Relaxed structures from a DFT study of the fcc Ir(111) / 3.5 Si atoms per nm² / fcc Ir(111) junction

They can include metastable forms and reference structures, such as a clean host or a free molecule. Learned potentials proposed many of the starting structures, and made any amorphous part.

The stack (Ir88Si2), relaxed in r2SCAN under constraints:
90
Lattice="8.1564 0 0 -4.0782 7.0637 0 0 0 33" pbc="T T F"
Ir 0 1.57 6.5
Ir 2.719 1.57 6.5
Ir 5.438 1.57 6.5
Ir -1.359 3.924 6.5
Ir 1.359 3.924 6.5
Ir 4.078 3.924 6.5
Ir -2.719 6.279 6.5
Ir 0 6.279 6.5
Ir 2.719 6.279 6.5
Ir 1.359 0.785 8.72
Ir 4.078 0.785 8.72
Ir 6.797 0.785 8.72
Ir 0 3.139 8.72
Ir 2.719 3.139 8.72
Ir 5.438 3.139 8.72
Ir -1.359 5.494 8.72
Ir 1.359 5.494 8.72
Ir 4.078 5.494 8.72
Ir -1.359 2.359 10.908
Ir 1.355 2.353 10.92
Ir 4.071 2.358 10.909
Ir -2.715 4.708 10.923
Ir 0.004 4.705 10.908
Ir 2.716 4.712 10.92
Ir -1.357 7.059 10.923
Ir 1.354 7.062 10.908
Ir 4.076 7.063 10.932
Ir 2.729 1.566 13.135
Ir 5.438 1.569 13.069
Ir 4.085 3.919 13.135
Ir -0.018 1.578 13.177
Ir -1.368 3.919 13.167
Ir 1.373 3.913 13.182
Ir -2.727 6.283 13.151
Ir 0 6.286 13.166
Ir 2.702 6.288 13.176
Si 4.012 0.661 15.364
Ir 1.373 0.788 15.364
Ir 6.537 0.932 15.357
Ir 2.987 2.986 15.375
Ir -0.005 3.129 15.367
Si 5.511 3.256 15.365
Ir -1.354 5.49 15.366
Ir 1.366 5.499 15.365
Ir 4.08 5.482 15.364
Ir 8.152 0.002 17.548
Ir 1.386 2.336 17.554
Ir 6.796 2.35 17.597
Ir -2.709 4.692 17.564
Ir 0.017 4.696 17.579
Ir 2.746 4.693 17.554
Ir -1.341 7.06 17.563
Ir 1.362 7.062 17.596
Ir 4.086 2.347 17.662
Ir 0.013 1.562 19.801
Ir 2.729 1.556 19.816
Ir 5.455 1.558 19.82
Ir -1.352 3.923 19.801
Ir 1.373 3.915 19.79
Ir 4.093 3.919 19.817
Ir -2.713 6.274 19.811
Ir 0.004 6.27 19.802
Ir 2.731 6.268 19.801
Ir 1.366 0.782 22.015
Ir 4.089 0.774 22.038
Ir 6.812 0.773 22.038
Ir 0.009 3.135 22.034
Ir 2.726 3.132 22.04
Ir 5.45 3.131 22.038
Ir -1.351 5.487 22.038
Ir 1.364 5.484 22.034
Ir 4.082 5.484 22.014
Ir -1.352 2.345 24.231
Ir 1.367 2.345 24.231
Ir 4.086 2.345 24.231
Ir -2.711 4.7 24.231
Ir 0.008 4.7 24.231
Ir 2.727 4.7 24.231
Ir -4.07 7.054 24.231
Ir -1.352 7.054 24.231
Ir 1.367 7.054 24.231
Ir 0.008 1.56 26.451
Ir 2.727 1.56 26.451
Ir 5.445 1.56 26.451
Ir -1.352 3.915 26.451
Ir 1.367 3.915 26.451
Ir 4.086 3.915 26.451
Ir -2.711 6.269 26.451
Ir 0.008 6.269 26.451
Ir 2.727 6.269 26.451

The stack (Ir88Si2), relaxed in r2SCAN under constraints:
90
Lattice="8.1564 0 0 -4.0782 7.0637 0 0 0 33" pbc="T T F"
Ir 0 1.57 6.5
Ir 2.719 1.57 6.5
Ir 5.438 1.57 6.5
Ir -1.359 3.924 6.5
Ir 1.359 3.924 6.5
Ir 4.078 3.924 6.5
Ir -2.719 6.279 6.5
Ir 0 6.279 6.5
Ir 2.719 6.279 6.5
Ir 1.359 0.785 8.72
Ir 4.078 0.785 8.72
Ir 6.797 0.785 8.72
Ir 0 3.139 8.72
Ir 2.719 3.139 8.72
Ir 5.438 3.139 8.72
Ir -1.359 5.494 8.72
Ir 1.359 5.494 8.72
Ir 4.078 5.494 8.72
Ir 0.003 0.004 10.938
Ir 2.718 0.003 10.91
Ir 5.434 0.005 10.938
Ir 6.796 2.346 10.913
Ir 1.362 2.358 10.916
Ir 4.074 2.357 10.916
Ir 0.001 4.707 10.912
Ir 2.718 4.71 10.913
Ir 5.435 4.706 10.912
Ir -1.362 3.917 13.13
Ir 1.362 3.929 13.149
Ir 4.072 3.93 13.149
Ir -2.725 6.275 13.133
Ir 0.003 6.275 13.134
Ir 2.717 6.283 13.141
Ir 0 1.567 13.15
Ir 2.716 1.565 13.162
Ir 5.433 1.568 13.15
Ir -1.361 5.496 15.281
Ir 1.357 0.764 15.402
Ir 4.077 0.764 15.402
Ir 6.795 0.805 15.408
Ir -0.003 3.15 15.356
Ir 2.718 3.132 15.379
Ir 5.437 3.152 15.356
Ir 1.35 5.49 15.392
Ir 4.085 5.492 15.39
Ir 0.008 0.005 17.583
Ir 5.427 0.003 17.583
Ir 1.35 2.363 17.578
Ir 4.084 2.364 17.576
Ir -1.361 2.657 17.583
Si 0.136 4.707 17.607
Ir 2.718 4.718 17.576
Si 5.299 4.708 17.608
Ir -1.361 6.749 17.569
Ir -0.006 1.612 19.78
Ir 2.719 1.571 19.776
Ir 5.442 1.611 19.781
Ir 1.356 3.943 19.78
Ir 4.08 3.944 19.78
Ir -2.721 6.297 19.816
Ir -0.001 6.296 19.816
Ir 2.717 6.306 19.808
Ir -1.36 3.947 19.868
Ir -0.005 0.027 22.037
Ir 2.718 0.025 22.04
Ir 5.44 0.029 22.036
Ir 1.358 2.376 22.042
Ir 4.077 2.377 22.041
Ir -2.727 4.736 22.032
Ir 0.006 4.735 22.033
Ir 2.718 4.74 22.043
Ir -1.361 2.374 22.054
Ir 1.36 0.812 24.229
Ir 4.079 0.812 24.229
Ir 6.797 0.812 24.229
Ir 0 3.167 24.229
Ir 2.719 3.167 24.229
Ir 5.438 3.167 24.229
Ir -1.359 5.521 24.229
Ir 1.36 5.521 24.229
Ir 4.079 5.521 24.229
Ir 0 1.597 26.449
Ir 2.719 1.597 26.449
Ir 5.438 1.597 26.449
Ir -1.359 3.951 26.449
Ir 1.36 3.951 26.449
Ir 4.079 3.951 26.449
Ir -2.718 6.306 26.449
Ir 0 6.306 26.449
Ir 2.719 6.306 26.449

The stack (Ir88Si2), relaxed in r2SCAN under constraints:
90
Lattice="8.1564 0 0 -4.0782 7.0637 0 0 0 33" pbc="T T F"
Ir 0 1.57 6.5
Ir 2.719 1.57 6.5
Ir 5.438 1.57 6.5
Ir -1.359 3.924 6.5
Ir 1.359 3.924 6.5
Ir 4.078 3.924 6.5
Ir -2.719 6.279 6.5
Ir 0 6.279 6.5
Ir 2.719 6.279 6.5
Ir 1.359 0.785 8.72
Ir 4.078 0.785 8.72
Ir 6.797 0.785 8.72
Ir 0 3.139 8.72
Ir 2.719 3.139 8.72
Ir 5.438 3.139 8.72
Ir -1.359 5.494 8.72
Ir 1.359 5.494 8.72
Ir 4.078 5.494 8.72
Ir 2.716 0.002 10.924
Ir 5.433 0.001 10.926
Ir 6.796 2.349 10.92
Ir 1.356 2.356 10.92
Ir 4.073 2.353 10.924
Ir -2.715 4.705 10.921
Ir 0.002 4.71 10.921
Ir 2.719 4.711 10.92
Ir 4.075 7.061 10.92
Ir -0.005 1.561 13.145
Ir 2.712 1.57 13.141
Ir 5.433 1.573 13.139
Ir -1.368 3.926 13.124
Ir 1.361 3.928 13.145
Ir 4.08 3.927 13.144
Ir -2.723 6.27 13.144
Ir -0.008 6.278 13.138
Ir 2.721 6.274 13.138
Ir -0.002 3.138 15.31
Ir 1.35 0.784 15.356
Ir 4.053 0.797 15.391
Ir 6.791 0.789 15.39
Ir 2.711 3.143 15.356
Ir 5.453 3.138 15.39
Ir -1.352 5.478 15.388
Ir 1.351 5.494 15.39
Ir 4.076 5.492 15.367
Si -0.099 1.466 17.56
Ir 5.424 1.584 17.589
Ir 2.414 1.742 17.599
Ir -1.128 3.789 17.586
Ir 4.048 3.925 17.587
Si 1.397 4.058 17.561
Ir -2.735 6.298 17.589
Ir -0.023 6.281 17.588
Ir 2.702 6.287 17.59
Ir 2.676 0.022 19.769
Ir 5.405 0.017 19.793
Ir 8.132 0.02 19.779
Ir 4.035 2.376 19.768
Ir 6.782 2.362 19.813
Ir -0.017 4.716 19.813
Ir 2.685 4.716 19.778
Ir 5.428 4.71 19.765
Ir 1.336 2.366 19.89
Ir 1.33 0.796 22.042
Ir 4.052 0.797 22.015
Ir 6.775 0.792 22.025
Ir 5.41 3.15 22.029
Ir -0.032 3.156 22.04
Ir 2.694 3.156 22.042
Ir -1.386 5.509 22.029
Ir 1.339 5.506 22.025
Ir 4.057 5.503 22.04
Ir -0.026 1.582 24.229
Ir 2.693 1.582 24.229
Ir 5.412 1.582 24.229
Ir -1.385 3.937 24.229
Ir 1.333 3.937 24.229
Ir 4.052 3.937 24.229
Ir -2.745 6.291 24.229
Ir -0.026 6.291 24.229
Ir 2.693 6.291 24.229
Ir 2.693 0.012 26.449
Ir 5.412 0.012 26.449
Ir 8.13 0.012 26.449
Ir 1.333 2.367 26.449
Ir 4.052 2.367 26.449
Ir 6.771 2.367 26.449
Ir -0.026 4.722 26.449
Ir 2.693 4.722 26.449
Ir 5.412 4.722 26.449

The stack (Ir88Si2), relaxed in r2SCAN under constraints:
90
Lattice="8.1564 0 0 -4.0782 7.0637 0 0 0 33" pbc="T T F"
Ir 0 1.57 6.5
Ir 2.719 1.57 6.5
Ir 5.438 1.57 6.5
Ir -1.359 3.924 6.5
Ir 1.359 3.924 6.5
Ir 4.078 3.924 6.5
Ir -2.719 6.279 6.5
Ir 0 6.279 6.5
Ir 2.719 6.279 6.5
Ir 1.359 0.785 8.72
Ir 4.078 0.785 8.72
Ir 6.797 0.785 8.72
Ir 0 3.139 8.72
Ir 2.719 3.139 8.72
Ir 5.438 3.139 8.72
Ir -1.359 5.494 8.72
Ir 1.359 5.494 8.72
Ir 4.078 5.494 8.72
Ir 1.358 2.355 10.939
Ir 4.078 2.356 10.917
Ir 6.794 2.355 10.914
Ir -0.002 4.709 10.913
Ir 2.718 4.71 10.906
Ir 5.436 4.709 10.912
Ir -1.363 7.061 10.917
Ir 1.359 7.062 10.923
Ir 4.076 7.061 10.906
Ir 2.716 1.569 13.145
Ir -1.351 3.919 13.15
Ir 1.344 3.919 13.149
Ir 2.722 6.276 13.14
Ir -0.004 1.583 13.151
Ir 5.438 1.573 13.15
Ir 4.073 3.928 13.151
Ir -2.728 6.278 13.151
Ir -0.004 6.277 13.15
Ir 1.342 0.806 15.361
Ir 4.096 0.774 15.371
Ir 6.799 0.8 15.353
Si 0.016 3.128 15.36
Ir 2.685 3.14 15.359
Ir 5.473 3.134 15.365
Ir -1.339 5.467 15.364
Ir 1.345 5.482 15.354
Ir 4.07 5.495 15.359
Ir 2.733 0.005 17.562
Si 5.403 0.017 17.562
Ir 8.102 0.011 17.556
Ir 4.076 2.339 17.561
Ir 6.776 2.345 17.568
Ir 1.322 2.371 17.551
Ir -0.005 4.726 17.568
Ir 2.679 4.741 17.557
Ir 5.427 4.713 17.562
Ir -0.019 1.572 19.771
Ir 2.703 1.576 19.776
Ir 5.423 1.562 19.77
Ir -1.382 3.933 19.781
Ir 1.345 3.932 19.771
Ir 4.068 3.931 19.771
Ir -2.732 6.281 19.77
Ir -0.004 6.29 19.772
Ir 2.692 6.29 19.771
Ir 1.341 0.789 22.004
Ir 4.061 0.79 21.982
Ir 6.781 0.79 22.007
Ir -0.019 3.146 21.998
Ir 2.704 3.147 22.004
Ir 5.421 3.147 22.015
Ir -1.377 5.499 22.015
Ir 1.343 5.499 22.008
Ir 4.062 5.5 22.009
Ir 2.701 0.005 24.201
Ir 5.419 0.005 24.201
Ir 8.138 0.005 24.201
Ir 1.341 2.36 24.201
Ir 4.06 2.36 24.201
Ir 6.779 2.36 24.201
Ir -0.018 4.714 24.201
Ir 2.701 4.714 24.201
Ir 5.419 4.714 24.201
Ir -0.018 1.575 26.421
Ir 2.701 1.575 26.421
Ir 5.419 1.575 26.421
Ir -1.378 3.929 26.421
Ir 1.341 3.929 26.421
Ir 4.06 3.929 26.421
Ir -2.737 6.284 26.421
Ir -0.018 6.284 26.421
Ir 2.701 6.284 26.421

The stack (Ir88Si2), relaxed in r2SCAN under constraints:
90
Lattice="8.1564 0 0 -4.0782 7.0637 0 0 0 33" pbc="T T F"
Ir 0 1.57 6.5
Ir 2.719 1.57 6.5
Ir 5.438 1.57 6.5
Ir -1.359 3.924 6.5
Ir 1.359 3.924 6.5
Ir 4.078 3.924 6.5
Ir -2.719 6.279 6.5
Ir 0 6.279 6.5
Ir 2.719 6.279 6.5
Ir 1.359 0.785 8.72
Ir 4.078 0.785 8.72
Ir 6.797 0.785 8.72
Ir 0 3.139 8.72
Ir 2.719 3.139 8.72
Ir 5.438 3.139 8.72
Ir -1.359 5.494 8.72
Ir 1.359 5.494 8.72
Ir 4.078 5.494 8.72
Ir 8.153 0.001 10.919
Ir -1.357 2.356 10.92
Ir 1.36 2.356 10.92
Ir 4.082 2.35 10.922
Ir -0.004 4.71 10.926
Ir 2.716 4.706 10.919
Ir 5.435 4.711 10.924
Ir -1.365 7.062 10.924
Ir 1.358 7.058 10.92
Ir 0.003 1.575 13.145
Ir 2.721 1.573 13.144
Ir 5.428 1.572 13.124
Ir -1.367 3.924 13.137
Ir 1.36 3.92 13.138
Ir 4.073 3.916 13.143
Ir -2.725 6.279 13.14
Ir -0.005 6.282 13.138
Ir 2.713 6.269 13.145
Ir 6.796 0.783 15.299
Ir 1.349 0.791 15.357
Ir 4.095 0.782 15.395
Ir -0.011 3.138 15.394
Ir 2.716 3.138 15.373
Ir 5.447 3.122 15.394
Ir -1.387 5.508 15.396
Ir 1.354 5.5 15.395
Ir 4.066 5.494 15.356
Ir 5.688 1.421 17.579
Ir 2.692 1.57 17.579
Si 0.046 1.698 17.58
Ir -1.383 3.926 17.582
Ir 1.34 3.932 17.581
Ir 4.063 3.94 17.58
Si 2.629 6.169 17.578
Ir -0.015 6.292 17.583
Ir -3.016 6.446 17.587
Ir 2.666 0.02 19.773
Ir 5.411 0.011 19.813
Ir 1.327 2.364 19.771
Ir 4.066 2.357 19.769
Ir 6.77 2.369 19.812
Ir -0.037 4.727 19.802
Ir 2.692 4.727 19.77
Ir 5.389 4.739 19.773
Ir 8.122 0.016 19.876
Ir -0.032 1.594 22.027
Ir 2.686 1.586 22.037
Ir 5.401 1.587 22.037
Ir -1.395 3.946 22.032
Ir 1.319 3.943 22.038
Ir 4.045 3.938 22.039
Ir -2.749 6.292 22.049
Ir -0.04 6.294 22.031
Ir 2.678 6.288 22.027
Ir 1.322 0.801 24.225
Ir 4.041 0.801 24.225
Ir 6.76 0.801 24.225
Ir -0.037 3.156 24.225
Ir 2.681 3.156 24.225
Ir 5.4 3.156 24.225
Ir -1.397 5.511 24.225
Ir 1.322 5.511 24.225
Ir 4.041 5.511 24.225
Ir 2.681 0.017 26.445
Ir 5.4 0.017 26.445
Ir 8.119 0.017 26.445
Ir 1.322 2.371 26.445
Ir 4.041 2.371 26.445
Ir 6.76 2.371 26.445
Ir -0.037 4.726 26.445
Ir 2.681 4.726 26.445
Ir 5.4 4.726 26.445

The stack (Ir88Si2), relaxed in r2SCAN under constraints:
90
Lattice="8.1564 0 0 -4.0782 7.0637 0 0 0 33" pbc="T T F"
Ir 0 1.57 6.5
Ir 2.719 1.57 6.5
Ir 5.438 1.57 6.5
Ir -1.359 3.924 6.5
Ir 1.359 3.924 6.5
Ir 4.078 3.924 6.5
Ir -2.719 6.279 6.5
Ir 0 6.279 6.5
Ir 2.719 6.279 6.5
Ir 1.359 0.785 8.72
Ir 4.078 0.785 8.72
Ir 6.797 0.785 8.72
Ir 0 3.139 8.72
Ir 2.719 3.139 8.72
Ir 5.438 3.139 8.72
Ir -1.359 5.494 8.72
Ir 1.359 5.494 8.72
Ir 4.078 5.494 8.72
Ir 0 0.001 10.913
Ir 5.438 0.002 10.905
Ir 1.36 2.352 10.918
Ir 4.08 2.354 10.905
Ir 6.795 2.353 10.923
Ir -2.718 4.708 10.913
Ir -0.002 4.71 10.919
Ir 2.719 4.709 10.939
Ir -1.361 7.063 10.911
Ir 5.431 1.566 13.147
Ir 1.363 3.926 13.149
Ir -2.729 6.273 13.144
Ir 0.002 1.568 13.154
Ir 2.723 1.571 13.152
Ir -1.36 3.926 13.154
Ir 4.078 3.937 13.153
Ir 0.003 6.282 13.152
Ir 2.73 6.272 13.153
Ir 1.33 0.751 15.347
Ir 4.084 0.788 15.346
Ir -1.403 5.486 15.347
Ir 6.809 0.774 15.357
Ir -0.021 3.127 15.377
Ir 2.736 3.169 15.359
Ir 5.434 3.155 15.357
Ir 1.395 5.494 15.359
Si 4.062 5.484 15.386
Ir 2.737 4.72 17.548
Ir 0.007 0.013 17.553
Ir 2.722 0.002 17.554
Ir 5.452 0.033 17.552
Ir 1.34 2.342 17.562
Si -1.324 2.374 17.567
Ir 4.114 2.35 17.552
Ir -2.704 4.708 17.553
Ir -0.02 4.699 17.562
Ir 1.366 0.786 19.779
Ir 4.089 0.791 19.773
Ir 6.799 0.799 19.764
Ir -0.007 3.135 19.769
Ir 2.728 3.147 19.773
Ir 5.451 3.134 19.764
Ir -1.355 5.499 19.779
Ir 1.371 5.498 19.773
Ir 4.074 5.492 19.763
Ir 0.008 1.575 21.991
Ir 2.726 1.578 21.991
Ir 5.445 1.574 21.988
Ir -1.351 3.929 21.991
Ir 1.371 3.931 22.002
Ir 4.084 3.933 22.004
Ir -2.716 6.28 21.995
Ir 0.011 6.281 21.991
Ir 2.729 6.28 22.004
Ir 0.009 0.005 24.195
Ir 2.727 0.005 24.195
Ir 5.446 0.005 24.195
Ir -1.351 2.36 24.195
Ir 1.368 2.36 24.195
Ir 4.087 2.36 24.195
Ir -2.71 4.714 24.195
Ir 0.009 4.714 24.195
Ir 2.727 4.714 24.195
Ir 1.368 0.79 26.415
Ir 4.087 0.79 26.415
Ir 6.806 0.79 26.415
Ir 0.009 3.144 26.415
Ir 2.727 3.144 26.415
Ir 5.446 3.144 26.415
Ir -1.351 5.499 26.415
Ir 1.368 5.499 26.415
Ir 4.087 5.499 26.415

The stack (Ir88Si2), relaxed in r2SCAN under constraints:
90
Lattice="8.1564 0 0 -4.0782 7.0637 0 0 0 33" pbc="T T F"
Ir 0 1.57 6.5
Ir 2.719 1.57 6.5
Ir 5.438 1.57 6.5
Ir -1.359 3.924 6.5
Ir 1.359 3.924 6.5
Ir 4.078 3.924 6.5
Ir -2.719 6.279 6.5
Ir 0 6.279 6.5
Ir 2.719 6.279 6.5
Ir 1.359 0.785 8.72
Ir 4.078 0.785 8.72
Ir 6.797 0.785 8.72
Ir 0 3.139 8.72
Ir 2.719 3.139 8.72
Ir 5.438 3.139 8.72
Ir -1.359 5.494 8.72
Ir 1.359 5.494 8.72
Ir 4.078 5.494 8.72
Ir 2.718 0.002 10.924
Ir 5.434 0 10.923
Ir 6.796 2.349 10.92
Ir 1.357 2.355 10.923
Ir 4.074 2.353 10.924
Ir -2.716 4.705 10.922
Ir 0.003 4.71 10.92
Ir 2.723 4.71 10.919
Ir 4.079 7.057 10.919
Ir -0.007 1.559 13.141
Ir 2.708 1.573 13.15
Ir 5.431 1.572 13.144
Ir -1.368 3.926 13.124
Ir 1.362 3.93 13.14
Ir 4.076 3.927 13.147
Ir -2.725 6.276 13.146
Ir -0.008 6.279 13.142
Ir 2.718 6.276 13.143
Ir -0.005 3.14 15.276
Ir 1.344 0.782 15.371
Ir 4.056 0.794 15.398
Ir 6.784 0.788 15.386
Ir 5.451 3.143 15.377
Ir 2.711 3.15 15.37
Ir -1.358 5.477 15.376
Ir 1.348 5.499 15.386
Ir 4.081 5.492 15.35
Si -0.019 1.415 17.552
Ir 5.457 1.601 17.588
Ir 2.528 1.679 17.592
Ir -0.998 3.715 17.601
Ir 4.077 3.943 17.594
Si 1.483 4.018 17.554
Ir -0.019 6.245 17.589
Ir -2.736 6.266 17.595
Ir 2.731 6.272 17.595
Ir 4.045 0.803 19.742
Ir 1.317 0.808 19.798
Ir 6.787 0.798 19.786
Ir 5.442 3.14 19.78
Ir 2.676 3.161 19.798
Ir -1.358 5.488 19.78
Ir 1.34 5.494 19.785
Ir 4.073 5.494 19.811
Ir -0.023 3.151 19.916
Ir 2.711 0.004 22.029
Ir 5.417 0.01 22.039
Ir 8.139 0.004 22.026
Ir 1.363 2.351 22.035
Ir 4.069 2.358 22.028
Ir 6.779 2.353 22.042
Ir -0.008 4.722 22.042
Ir 2.705 4.719 22.025
Ir 5.427 4.714 22.024
Ir -0.011 1.574 24.23
Ir 2.708 1.574 24.23
Ir 5.426 1.574 24.23
Ir -1.371 3.928 24.23
Ir 1.348 3.928 24.23
Ir 4.067 3.928 24.23
Ir -2.73 6.283 24.23
Ir -0.011 6.283 24.23
Ir 2.708 6.283 24.23
Ir 1.348 0.789 26.45
Ir 4.067 0.789 26.45
Ir 6.786 0.789 26.45
Ir -0.011 3.144 26.45
Ir 2.708 3.144 26.45
Ir 5.426 3.144 26.45
Ir -1.371 5.498 26.45
Ir 1.348 5.498 26.45
Ir 4.067 5.498 26.45

The stack (Ir88Si2), relaxed in r2SCAN under constraints:
90
Lattice="8.1564 0 0 -4.0782 7.0637 0 0 0 33" pbc="T T F"
Ir 0 1.57 6.5
Ir 2.719 1.57 6.5
Ir 5.438 1.57 6.5
Ir -1.359 3.924 6.5
Ir 1.359 3.924 6.5
Ir 4.078 3.924 6.5
Ir -2.719 6.279 6.5
Ir 0 6.279 6.5
Ir 2.719 6.279 6.5
Ir 1.359 0.785 8.72
Ir 4.078 0.785 8.72
Ir 6.797 0.785 8.72
Ir 0 3.139 8.72
Ir 2.719 3.139 8.72
Ir 5.438 3.139 8.72
Ir -1.359 5.494 8.72
Ir 1.359 5.494 8.72
Ir 4.078 5.494 8.72
Ir 1.362 2.354 10.905
Ir 4.073 2.354 10.905
Ir 6.796 2.352 10.9
Ir -2.718 4.713 10.91
Ir -0.004 4.714 10.91
Ir 2.717 4.707 10.921
Ir -4.077 7.062 10.908
Ir -1.36 7.061 10.914
Ir 1.357 7.062 10.907
Ir -0.004 1.573 13.147
Ir 5.44 1.573 13.147
Ir -1.361 3.915 13.137
Ir -2.725 6.275 13.138
Ir 0.005 6.277 13.138
Ir 2.718 1.567 13.151
Ir 1.362 3.929 13.161
Ir 4.075 3.93 13.159
Ir 2.717 6.268 13.166
Si 2.717 4.712 15.344
Ir 6.794 2.321 15.372
Ir 1.367 2.384 15.356
Ir 4.065 2.388 15.356
Ir 0.033 4.715 15.369
Ir 5.403 4.717 15.368
Ir 1.388 7.044 15.372
Ir 4.05 7.048 15.372
Ir -1.36 7.055 15.372
Ir -0.002 3.114 17.545
Ir 5.432 3.117 17.546
Ir 2.715 3.163 17.533
Ir 1.384 5.51 17.55
Ir 4.049 5.508 17.548
Ir 1.335 0.798 17.553
Ir 4.099 0.799 17.553
Si 6.793 0.787 17.551
Ir -1.361 5.5 17.558
Ir 6.793 2.344 19.747
Ir 5.449 0.011 19.753
Ir 8.139 0.011 19.75
Ir 1.349 2.356 19.773
Ir 4.081 2.357 19.773
Ir -2.714 4.709 19.77
Ir -0.011 4.708 19.77
Ir 2.716 4.718 19.758
Ir -1.363 7.059 19.776
Ir -0.003 1.571 21.981
Ir 2.715 1.571 21.987
Ir 5.433 1.572 21.982
Ir -1.363 3.931 21.996
Ir 1.355 3.928 21.988
Ir 4.076 3.929 21.988
Ir -2.721 6.279 21.997
Ir -0.004 6.28 21.996
Ir 2.715 6.28 21.985
Ir 1.355 0.787 24.188
Ir 4.074 0.787 24.188
Ir 6.792 0.787 24.188
Ir -0.005 3.141 24.188
Ir 2.714 3.141 24.188
Ir 5.433 3.141 24.188
Ir -1.364 5.496 24.188
Ir 1.355 5.496 24.188
Ir 4.074 5.496 24.188
Ir 2.714 0.002 26.408
Ir 5.433 0.002 26.408
Ir 8.152 0.002 26.408
Ir 1.355 2.356 26.408
Ir 4.074 2.356 26.408
Ir 6.792 2.356 26.408
Ir -0.005 4.711 26.408
Ir 2.714 4.711 26.408
Ir 5.433 4.711 26.408

The stack (Ir88Si2), relaxed in r2SCAN under constraints:
90
Lattice="8.1564 0 0 -4.0782 7.0637 0 0 0 33" pbc="T T F"
Ir 0 1.57 6.5
Ir 2.719 1.57 6.5
Ir 5.438 1.57 6.5
Ir -1.359 3.924 6.5
Ir 1.359 3.924 6.5
Ir 4.078 3.924 6.5
Ir -2.719 6.279 6.5
Ir 0 6.279 6.5
Ir 2.719 6.279 6.5
Ir 1.359 0.785 8.72
Ir 4.078 0.785 8.72
Ir 6.797 0.785 8.72
Ir 0 3.139 8.72
Ir 2.719 3.139 8.72
Ir 5.438 3.139 8.72
Ir -1.359 5.494 8.72
Ir 1.359 5.494 8.72
Ir 4.078 5.494 8.72
Ir 2.719 0 10.906
Ir 5.441 0.002 10.906
Ir 8.15 0 10.913
Ir 1.356 2.355 10.912
Ir 4.081 2.356 10.906
Ir 6.795 2.353 10.919
Ir -0.001 4.706 10.912
Ir 2.715 4.707 10.92
Ir 5.434 4.703 10.913
Ir 2.721 1.565 13.131
Ir 1.353 3.921 13.144
Ir 4.08 3.923 13.132
Ir -2.713 6.282 13.128
Ir -0.003 6.283 13.131
Ir 2.719 6.281 13.132
Ir -0.006 1.57 13.164
Ir 5.436 1.569 13.161
Ir -1.362 3.919 13.164
Si 6.791 2.351 15.328
Ir 5.461 0.012 15.373
Ir 8.133 0.014 15.365
Ir 1.332 2.373 15.374
Ir 4.1 2.369 15.373
Ir 0.003 4.677 15.373
Ir 2.692 4.694 15.395
Ir 5.438 4.682 15.366
Ir -1.362 7.062 15.358
Ir 2.701 1.602 17.547
Ir 5.465 1.585 17.55
Ir 0.019 6.247 17.547
Ir -2.707 6.285 17.544
Ir 0.007 1.6 17.553
Ir -1.328 3.914 17.552
Si 1.36 3.924 17.551
Ir 4.053 3.919 17.565
Ir 2.701 6.26 17.565
Ir 1.367 0.787 19.766
Ir 4.089 0.791 19.766
Ir 6.798 0.79 19.761
Ir 0.017 3.149 19.751
Ir 2.715 3.142 19.764
Ir 5.443 3.137 19.76
Ir -1.354 5.499 19.766
Ir 1.36 5.488 19.764
Ir 4.084 5.497 19.764
Ir 0.002 0.004 21.995
Ir 2.727 0.004 21.963
Ir 5.446 0.002 22.005
Ir -1.351 2.359 21.999
Ir 1.364 2.36 21.999
Ir 4.084 2.361 22.005
Ir -2.714 4.708 21.995
Ir 0.007 4.71 21.999
Ir 2.723 4.711 21.993
Ir 0.005 1.572 24.192
Ir 2.724 1.572 24.192
Ir 5.443 1.572 24.192
Ir -1.354 3.927 24.192
Ir 1.365 3.927 24.192
Ir 4.083 3.927 24.192
Ir -2.714 6.281 24.192
Ir 0.005 6.281 24.192
Ir 2.724 6.281 24.192
Ir 1.365 0.788 26.412
Ir 4.083 0.788 26.412
Ir 6.802 0.788 26.412
Ir 0.005 3.142 26.412
Ir 2.724 3.142 26.412
Ir 5.443 3.142 26.412
Ir -1.354 5.497 26.412
Ir 1.365 5.497 26.412
Ir 4.083 5.497 26.412
